Relaxed crystal structures

SrNi3Cd5 (I4mm), relaxed in r2SCAN:
{"group": "I4mm", "cell": {"a": 4.397, "c": 18.046}, "sites": [["Sr", "2a", 0, 0, 0], ["Ni", "2a", 0, 0, 0.5706], ["Cd", "2a", 0, 0, 0.4278], ["Ni", "2a", 0, 0, 0.2371], ["Ni", "2a", 0, 0, 0.7298], ["Cd", "4b", 0, 0.5, 0.1489], ["Cd", "4b", 0, 0.5, 0.32]]}

Ni3Pd3SnTe2 (I4mm), relaxed in r2SCAN:
{"group": "I4mm", "cell": {"a": 3.963, "c": 19.866}, "sites": [["Ni", "2a", 0, 0, 0], ["Pd", "2a", 0, 0, 0.3179], ["Pd", "4b", 0, 0.5, 0.0956], ["Ni", "4b", 0, 0.5, 0.4163], ["Sn", "2a", 0, 0, 0.4994], ["Te", "2a", 0, 0, 0.1845], ["Te", "2a", 0, 0, 0.8348]]}

Ni3Pt3SnTe2 (I4mm), relaxed in r2SCAN:
{"group": "I4mm", "cell": {"a": 3.971, "c": 19.745}, "sites": [["Ni", "2a", 0, 0, 0], ["Pt", "2a", 0, 0, 0.3166], ["Pt", "4b", 0, 0.5, 0.0956], ["Ni", "4b", 0, 0.5, 0.4125], ["Sn", "2a", 0, 0, 0.4956], ["Te", "2a", 0, 0, 0.1849], ["Te", "2a", 0, 0, 0.8287]]}

Ni5PtSnTe2 (I4mm), relaxed in r2SCAN:
{"group": "I4mm", "cell": {"a": 3.861, "c": 19.381}, "sites": [["Ni", "2a", 0, 0, 0], ["Pt", "2a", 0, 0, 0.3045], ["Ni", "4b", 0, 0.5, 0.0888], ["Ni", "4b", 0, 0.5, 0.4091], ["Sn", "2a", 0, 0, 0.4982], ["Te", "2a", 0, 0, 0.1683], ["Te", "2a", 0, 0, 0.821]]}

Ni4Pt2GaTe2 (I4mm), relaxed in r2SCAN:
{"group": "I4mm", "cell": {"a": 3.972, "c": 18.037}, "sites": [["Ni", "2a", 0, 0, 0], ["Ni", "2a", 0, 0, 0.3298], ["Pt", "4b", 0, 0.5, 0.0949], ["Ni", "4b", 0, 0.5, 0.4208], ["Ga", "2a", 0, 0, 0.4994], ["Te", "2a", 0, 0, 0.1937], ["Te", "2a", 0, 0, 0.8314]]}

Ni3Pt2AgGaTe2 (I4mm), relaxed in r2SCAN:
{"group": "I4mm", "cell": {"a": 4.172, "c": 18.295}, "sites": [["Ni", "2a", 0, 0, 0], ["Ag", "2a", 0, 0, 0.3327], ["Pt", "4b", 0, 0.5, 0.0856], ["Ni", "4b", 0, 0.5, 0.4302], ["Ga", "2a", 0, 0, 0.502], ["Te", "2a", 0, 0, 0.1776], ["Te", "2a", 0, 0, 0.8472]]}

Ni6GeTe2 (I4mm), relaxed in r2SCAN:
{"group": "I4mm", "cell": {"a": 3.722, "c": 18.701}, "sites": [["Ni", "2a", 0, 0, 0], ["Ni", "2a", 0, 0, 0.3087], ["Ni", "4b", 0, 0.5, 0.0867], ["Ni", "4b", 0, 0.5, 0.4125], ["Ge", "2a", 0, 0, 0.4987], ["Te", "2a", 0, 0, 0.1742], ["Te", "2a", 0, 0, 0.8184]]}

Ni5CuGaTe2 (I4mm), relaxed in r2SCAN:
{"group": "I4mm", "cell": {"a": 3.889, "c": 17.838}, "sites": [["Ni", "2a", 0, 0, 0], ["Cu", "2a", 0, 0, 0.3221], ["Ni", "4b", 0, 0.5, 0.0841], ["Ni", "4b", 0, 0.5, 0.4162], ["Ga", "2a", 0, 0, 0.5013], ["Te", "2a", 0, 0, 0.171], ["Te", "2a", 0, 0, 0.8233]]}

Ni5PdGaTe2 (I4mm), relaxed in r2SCAN:
{"group": "I4mm", "cell": {"a": 3.854, "c": 18.718}, "sites": [["Ni", "2a", 0, 0, 0], ["Pd", "2a", 0, 0, 0.308], ["Ni", "4b", 0, 0.5, 0.0813], ["Ni", "4b", 0, 0.5, 0.419], ["Ga", "2a", 0, 0, 0.5], ["Te", "2a", 0, 0, 0.1649], ["Te", "2a", 0, 0, 0.8281]]}

Ni5PdGaTe2 (I4mm), relaxed in PBEsol:
{"group": "I4mm", "cell": {"a": 3.816, "c": 18.657}, "sites": [["Ni", "2a", 0, 0, 0], ["Pd", "2a", 0, 0, 0.3079], ["Ni", "4b", 0, 0.5, 0.0829], ["Ni", "4b", 0, 0.5, 0.4175], ["Ga", "2a", 0, 0, 0.5], ["Te", "2a", 0, 0, 0.1668], ["Te", "2a", 0, 0, 0.8257]]}
